Relaxed crystal structures

Cu3As (Pm-3m), relaxed in r2SCAN:
{"group": "Pm-3m", "cell": {"a": 3.706}, "sites": [["Cu", "3c", 0, 0.5, 0.5], ["As", "1a", 0, 0, 0]]}

NiCu3 (Pm-3m), relaxed in r2SCAN:
{"group": "Pm-3m", "cell": {"a": 3.544}, "sites": [["Ni", "1a", 0, 0, 0], ["Cu", "3c", 0, 0.5, 0.5]]}
